Relaxed structures: Pd5Al with Ag on 6 of 20 Pd sites

The cell and atoms relaxed within their starting symmetry. The learned potential PET-MAD chose the sites of any additives.

The crystal (Ag6Al4Pd14), relaxed in r2SCAN:
{"group": "Pmn2_1", "cell": {"a": 4.113, "b": 10.801, "c": 8.204}, "sites": [["Ag", "2a", 0, 0.4572, 0.2064], ["Ag", "2a", 0, 0.6816, 0.5646], ["Ag", "2a", 0, 0.958, 0.293], ["Al", "2a", 0, 0.174, 0.6098], ["Al", "2a", 0, 0.6772, 0.9027], ["Pd", "2a", 0, 0.1788, 0.9242], ["Pd", "2a", 0, 0.2117, 0.283], ["Pd", "2a", 0, 0.4104, 0.5378], ["Pd", "2a", 0, 0.4385, 0.8772], ["Pd", "2a", 0, 0.7111, 0.2181], ["Pd", "2a", 0, 0.9118, 0.9625], ["Pd", "2a", 0, 0.937, 0.6208]]}
